Relaxed surfaces of SbTe (P-3m1)

Miller indices refer to the conventional cell with roughly a = 4.3 Å, c = 24.9 Å. A slab's termination, or an adsorbate's site, needn't be the most stable one. Unless it was free, the lattice is the bulk crystal's, which may come from another functional.

A (0001) slab (6 Sb and 6 Te atoms), relaxed in RPBE:
12
Lattice="4.2964 0 0 -2.1482 3.7208 0 0 0 35.7393" pbc="T T F"
Te 0 2.481 3.767
Sb 0 0 5.499
Te 2.148 1.24 7.538
Sb 0 2.481 9.575
Te 0 0 11.307
Sb 2.148 1.24 17.076
Sb 0 2.481 18.664
Te 0 0 24.432
Sb 2.148 1.24 26.164
Te 0 2.481 28.202
Sb 0 0 30.24
Te 2.148 1.24 31.972

A (0001) slab with OH added as an adsorbate (1 H, 1 O, 18 Sb and 18 Te atoms), relaxed in RPBE with the first 30 atoms held:
38
Lattice="0 7.4416 0 -6.4446 3.7208 0 0 0 35.7393" pbc="T T F"
Te -4.296 2.481 2.517
Te 0 2.481 2.517
Te -2.148 6.201 2.517
Sb 0 0 4.249
Sb -2.148 3.721 4.249
Sb -4.296 7.442 4.249
Te -2.148 1.24 6.288
Te -4.296 4.961 6.288
Te 0 4.961 6.288
Sb -4.296 2.481 8.325
Sb 0 2.481 8.325
Sb -2.148 6.201 8.325
Te 0 0 10.057
Te -2.148 3.721 10.057
Te -4.296 7.442 10.057
Sb -2.148 1.24 15.826
Sb -4.296 4.961 15.826
Sb 0 4.961 15.826
Sb -4.296 2.481 17.414
Sb 0 2.481 17.414
Sb -2.148 6.201 17.414
Te 0 0 23.182
Te -2.148 3.721 23.182
Te -4.296 7.442 23.182
Sb -2.148 1.24 24.914
Sb -4.296 4.961 24.914
Sb 0 4.961 24.914
Te -4.296 2.481 26.952
Te 0 2.481 26.952
Te -2.148 6.201 26.952
Sb -6.363 3.678 29.037
Sb -2.221 3.729 29.014
Sb -4.337 7.478 28.983
Te -0.005 4.863 30.714
Te -4.214 5.024 30.706
O -1.07 0.718 30.757
Te -3.185 9.249 31.111
H -0.907 7.591 31.534

A (0001) slab (18 Sb and 18 Te atoms), relaxed in RPBE with the first 30 atoms held:
36
Lattice="0 7.4416 0 -6.4446 3.7208 0 0 0 35.7393" pbc="T T F"
Te -4.296 2.481 2.517
Te 0 2.481 2.517
Te -2.148 6.201 2.517
Sb 0 0 4.249
Sb -2.148 3.721 4.249
Sb -4.296 7.442 4.249
Te -2.148 1.24 6.288
Te -4.296 4.961 6.288
Te 0 4.961 6.288
Sb -4.296 2.481 8.325
Sb 0 2.481 8.325
Sb -2.148 6.201 8.325
Te 0 0 10.057
Te -2.148 3.721 10.057
Te -4.296 7.442 10.057
Sb -2.148 1.24 15.826
Sb -4.296 4.961 15.826
Sb 0 4.961 15.826
Sb -4.296 2.481 17.414
Sb 0 2.481 17.414
Sb -2.148 6.201 17.414
Te 0 0 23.182
Te -2.148 3.721 23.182
Te -4.296 7.442 23.182
Sb -2.148 1.24 24.914
Sb -4.296 4.961 24.914
Sb 0 4.961 24.914
Te -4.296 2.481 26.952
Te 0 2.481 26.952
Te -2.148 6.201 26.952
Sb -6.444 3.721 29.017
Sb -2.148 3.72 28.996
Sb -4.297 7.442 28.996
Te -2.151 1.242 30.731
Te -4.292 4.964 30.731
Te 0 4.957 30.731
